Relaxed structures: PtGe2 on InGaAs2(001)

The contact is strained to fit the semiconductor's face, in one or more orientations, and the learned potential PET-MAD chose the terminations. DFT then relaxed each cell, with the semiconductor's middle held.

A periodic cell with two interfaces (As30Ga16Ge40In15Pt24), relaxed in r2SCAN:
125
Lattice="8.3083 0 0 0 8.3083 0 2.3953 -1.4668 38.9931" pbc="T T T"
As 2.077 0 0
As 6.231 0 0
As 2.077 4.154 0
As 6.231 4.154 0
In 2.077 2.077 1.597
In 6.231 2.077 1.597
In 2.077 6.231 1.597
In 6.231 6.231 1.597
As 4.154 2.077 3.195
As 8.308 2.077 3.195
As 4.154 6.231 3.195
As 8.308 6.231 3.195
Ga 4.154 0 4.557
Ga 8.308 0 4.557
Ga 4.154 4.154 4.557
Ga 8.308 4.154 4.557
As 2.077 -0.029 5.917
As 6.225 0.058 5.938
As 6.233 4.088 5.894
As 2.071 4.186 5.955
In 6.232 6.197 7.392
In 2.098 2.051 7.491
In 6.215 2.113 7.641
In 2.049 6.268 7.613
As 4.242 6.22 9.075
As 8.181 6.224 9.112
As 8.375 1.998 9.171
As 4.077 2.143 9.209
Ga 4.613 -0.004 10.407
Ga 8.622 4.128 10.428
Ga 8.037 -0.025 10.638
Ga 3.817 4.264 10.587
As 2.16 7.327 11.625
As 6.335 3.017 11.921
Pt 1.898 4.783 12.235
Pt 6.138 0.442 12.341
Pt 8.266 6.742 12.696
Pt 4.498 4.305 13.02
Ge 3.681 0.315 13.14
Ge 5.872 6.43 13.216
Ge 2.519 2.566 13.334
Ge 8.014 4.289 13.282
Ge 7.121 1.192 14.589
Ge 2.851 5.441 14.673
Ge 9.066 7.524 14.886
Ge 5.216 3.387 15.164
Pt 3.176 -0.486 15.508
Pt 1.362 1.619 15.491
Pt 7.638 3.467 15.607
Pt 5.2 5.893 15.604
Ge 5.742 -0.12 16.286
Ge 3.683 1.834 16.349
Ge 1.627 4.035 16.347
Ge 7.645 5.94 16.305
Ge 8.869 0.881 17.812
Ge 6.843 2.937 17.931
Ge 4.654 5.079 17.902
Ge 2.592 7.082 17.873
Pt 6.424 0.559 18.622
Pt 4.402 2.648 18.626
Pt 8.476 6.788 18.602
Pt 2.281 4.669 18.683
Ge 4.019 0.213 19.392
Ge 1.946 2.273 19.418
Ge 8.194 4.39 19.431
Ge 6.073 6.458 19.427
Ge 7.128 1.27 20.931
Ge 5.069 3.375 20.941
Ge 9.206 7.49 20.913
Ge 2.934 5.383 21.006
Pt 3.3 -0.477 21.723
Pt 9.546 1.57 21.731
Pt 7.477 3.673 21.723
Pt 5.35 5.801 21.745
Ge 5.724 -0.105 22.482
Ge 3.643 1.949 22.464
Ge 7.792 6.077 22.452
Ge 1.542 3.977 22.607
Ge 6.712 2.961 23.985
Ge 8.858 0.841 24.057
Ge 4.57 5.139 24.061
Ge 2.648 7.062 24.095
Pt 4.336 2.769 24.73
Pt 8.586 6.744 24.73
Pt 6.42 0.567 24.802
Pt 2.119 4.532 25.037
Ge 6.153 6.475 25.479
Ge 4.008 0.304 25.56
Ge 8.012 4.413 25.605
Ge 2.018 2.085 25.73
Ge 5.365 3.433 26.938
Ge 6.998 1.542 26.972
Ge 2.454 5.327 27.374
Ge 8.867 7.044 27.357
Pt 2.725 0.527 27.66
Pt 6.799 5.436 27.664
In 4.837 -1.016 28.368
Pt 8.54 0.926 28.678
In 8.6 3.679 28.862
Pt 4.332 4.701 28.882
In 4.408 1.981 29.15
As 2.173 0.618 30.246
As 6.608 0.608 30.199
As 2.348 4.708 30.343
As 6.442 4.787 30.279
Ga 2.373 6.85 31.642
Ga 2.419 2.664 31.741
Ga 6.591 2.668 31.689
Ga 6.584 6.857 31.679
As 4.468 6.848 33.02
As 4.51 2.678 33.069
As 8.641 2.682 33.081
As 8.637 6.847 33.063
In 4.472 0.61 34.67
In 8.626 0.61 34.67
In 4.472 4.764 34.67
In 8.626 4.764 34.67
As 2.395 0.61 36.268
As 6.549 0.61 36.268
As 2.395 4.764 36.268
As 6.549 4.764 36.268
Ga 2.395 2.687 37.63
Ga 6.549 2.687 37.63
Ga 2.395 6.841 37.63
Ga 6.549 6.841 37.63

A periodic cell with two interfaces (As22Ga12Ge26In12Pt18), relaxed in r2SCAN:
90
Lattice="4.1541 4.1541 0 -8.3083 4.1541 0 0.4303 -1.5812 36.7499" pbc="T T T"
As -6.231 4.154 0
As -2.077 4.154 0
As 2.077 4.154 0
In -2.077 2.077 1.597
In 2.077 2.077 1.597
In -2.077 6.231 1.597
As -4.154 2.077 3.195
As 0 2.077 3.195
As -4.154 6.231 3.195
Ga 0 0 4.557
Ga -4.154 4.154 4.557
Ga 0 4.154 4.557
As -6.209 4.13 5.939
As -2.086 4.121 5.908
As 2.083 4.296 5.955
In 2.221 2.149 7.403
In -2.164 6.164 7.568
In -2.126 2.18 7.756
As 0.211 1.901 9.043
As -0.201 5.956 9.424
As -4.28 6.053 9.385
Ga -2.233 4.145 9.887
Ga -7.177 4.002 10.057
Pt -4.8 3.907 10.688
In 1.187 3.647 10.989
Ga -0.862 1.569 11.715
Pt -0.486 5.533 12.008
Pt 3.666 3.269 12.099
Pt -2.44 3.365 12.237
Pt 1.675 1.176 12.299
Ge -6.385 2.911 12.948
Ge -4.165 5.061 12.979
Ge -3.093 1.767 14.012
Ge -0.886 3.99 14.023
Ge 2.854 4.119 14.347
Ge 0.81 2.143 14.378
Ge -6.267 2.942 15.465
Ge -4.181 4.996 15.495
Pt 0.295 0.529 16.245
Pt -3.822 2.574 16.288
Pt 2.412 2.574 16.315
Pt -1.731 4.678 16.3
Ge -1.411 2.256 17.124
Ge 0.673 4.305 17.165
Ge 1.867 1.003 18.226
Ge 3.972 3.113 18.235
Ge -4.64 3.392 18.526
Ge -2.558 5.473 18.532
Ge -1.356 2.196 19.633
Ge 0.721 4.271 19.651
Pt -1.007 -0.24 20.456
Pt -5.158 1.837 20.497
Pt 1.073 1.833 20.452
Pt -3.099 3.921 20.497
Ge -6.887 3.555 21.279
Ge -4.822 5.635 21.315
Ge -1.52 4.423 22.428
Ge -3.603 2.348 22.451
Ge -1.822 0.558 22.666
Ge 0.268 2.627 22.683
Ge -6.809 3.486 23.762
Ge -4.745 5.55 23.814
Pt -0.228 1.038 24.552
Pt 1.822 3.137 24.603
Pt -4.418 3.134 24.721
Pt -2.333 5.248 24.663
Ge -1.928 2.771 25.295
Ge 0.166 4.841 25.467
As -0.739 -0.449 26.456
In 1.305 1.628 26.836
As -5.286 3.704 27.054
As -3.048 6.297 27.163
In -1.921 3.779 27.867
As 0.722 4.809 28.115
Pt -0.923 1.063 28.422
Ga -4.159 2.723 29.237
Ga 0.31 -0.955 29.383
Ga 0.522 2.722 29.554
As -1.77 2.54 30.722
As -6.004 2.623 30.816
As 2.55 2.56 30.839
In -1.647 0.496 32.427
In -5.801 4.65 32.427
In -1.647 4.65 32.427
As 0.43 0.496 34.024
As -3.724 4.65 34.024
As 0.43 4.65 34.024
Ga -3.724 2.573 35.387
Ga 0.43 2.573 35.387
Ga -3.724 6.727 35.387

A periodic cell with two interfaces (As37Ga16Ge42In21Pt26), relaxed in r2SCAN:
142
Lattice="8.3083 0 0 0 8.3083 0 -3.3994 -3.933 44.0416" pbc="T T T"
As 2.077 0 0
As 6.231 0 0
As 2.077 4.154 0
As 6.231 4.154 0
In 2.077 2.077 1.597
In 6.231 2.077 1.597
In 2.077 6.231 1.597
In 6.231 6.231 1.597
As 0 2.077 3.195
As 4.154 2.077 3.195
As 0 6.231 3.195
As 4.154 6.231 3.195
Ga 0 0 4.557
Ga 4.154 0 4.557
Ga 0 4.154 4.557
Ga 4.154 4.154 4.557
As 2.083 0.001 5.933
As 6.226 -0.007 5.924
As 2.078 4.178 5.909
As 6.228 4.15 5.928
In 2.115 2.109 7.5
In 6.187 2.066 7.527
In 2.063 6.229 7.546
In 6.247 6.229 7.534
As 0.008 2.143 9.038
As 4.162 6.15 9.123
As 4.136 2.054 9.169
As -0.005 6.271 9.165
Ga 0.091 0.132 10.438
Ga 4.104 -0.095 10.467
Ga 0.019 4.143 10.492
Ga 4.17 4.126 10.592
As 6.226 0.262 11.685
As 2.058 -0.066 11.919
As 2.054 4.102 11.855
As 6.314 4.24 11.958
In 6.667 6.558 13.317
In 2.256 2.035 13.525
In 1.718 6.122 13.552
In 5.325 1.02 14.04
Ge 6.709 3.808 14.444
As -0.196 1.768 14.752
Ge 4.047 5.867 14.807
Pt 4.335 3.395 14.886
Pt -0.193 5.646 15.434
Pt 5.693 -0.963 15.888
Pt 1.455 3.329 15.986
Pt 3.338 0.944 16.084
Ge 1.497 -0.945 16.546
Ge -1.004 0.663 16.818
Ge 3.049 4.909 16.905
Ge 4.923 2.627 17.114
Ge -0.14 4.047 17.688
Ge 6.317 5.81 17.692
Ge 4.253 -0.451 17.847
Ge 1.96 1.845 17.857
Pt 0.472 0.176 18.809
Pt 6.743 2.249 18.765
Pt 4.597 4.364 18.867
Pt 2.517 6.456 18.855
Ge -1.127 -1.433 19.802
Ge 0.926 4.84 19.822
Ge 5.176 0.669 19.864
Ge 3.01 2.794 19.883
Ge -0.095 1.706 20.739
Ge 6.155 3.791 20.729
Ge 1.975 -0.352 20.762
Ge 4.054 5.881 20.78
Pt 5.68 -0.872 21.794
Pt 3.59 1.227 21.76
Pt 1.466 3.305 21.793
Pt -0.583 5.381 21.764
Ge 0.989 -1.343 22.814
Ge -1.06 0.728 22.819
Ge 5.171 2.818 22.795
Ge 3.083 4.863 22.811
Ge 4.117 -0.313 23.691
Ge 2.054 1.76 23.704
Ge -0.049 3.858 23.713
Ge 6.219 5.928 23.736
Pt 2.541 -1.905 24.722
Pt -1.626 2.273 24.732
Pt 4.622 4.347 24.749
Pt 0.471 0.182 24.76
Ge 5.088 0.696 25.736
Ge -1.123 -1.388 25.814
Ge 3.045 2.755 25.756
Ge 0.969 4.809 25.768
Ge 2.011 -0.363 26.667
Ge -0.095 1.729 26.661
Ge 6.163 3.786 26.678
Ge 4.077 5.901 26.651
Pt 5.585 -0.773 27.69
Pt 3.578 1.242 27.729
Pt 1.551 3.24 27.704
Pt -0.531 5.346 27.693
Ge 1.036 -1.373 28.713
Ge -1.095 0.774 28.714
Ge 3.047 4.936 28.669
Ge 5.218 2.782 28.754
Ge -2.134 -2.428 29.53
Ge -0.047 3.798 29.614
Ge 4.114 -0.298 29.693
Ge 2.011 1.713 29.66
Pt 0.433 0.145 30.55
Pt 4.545 4.354 30.496
Pt 2.524 -1.888 30.66
Pt -1.585 2.228 30.699
As -1.332 -1.163 31.57
As 2.812 2.998 31.614
As 1.013 4.668 31.64
As 5.206 0.511 31.767
Pt -1.491 4.725 32.166
In 4.28 -2.509 32.795
In 1.848 -0.471 32.883
In -1.306 2.462 33.507
In 2.837 1.872 34.032
In -1.152 -2.251 34.415
As 1.187 -1.796 35.333
As 5.028 2.274 35.341
As 4.767 -1.871 35.385
As 0.638 2.329 35.365
Ga 0.728 0.225 36.725
Ga 4.902 4.339 36.741
Ga 0.791 4.393 36.728
Ga 4.891 0.254 36.762
As -1.333 0.203 38.114
As 2.808 0.241 38.12
As -1.312 4.39 38.104
As 2.842 4.36 38.124
In -1.322 -1.856 39.719
In 2.832 -1.856 39.719
In -1.322 2.298 39.719
In 2.832 2.298 39.719
As 0.755 -1.856 41.316
As 4.909 -1.856 41.316
As 0.755 2.298 41.316
As 4.909 2.298 41.316
Ga 0.755 0.221 42.679
Ga 4.909 0.221 42.679
Ga 0.755 4.375 42.679
Ga 4.909 4.375 42.679
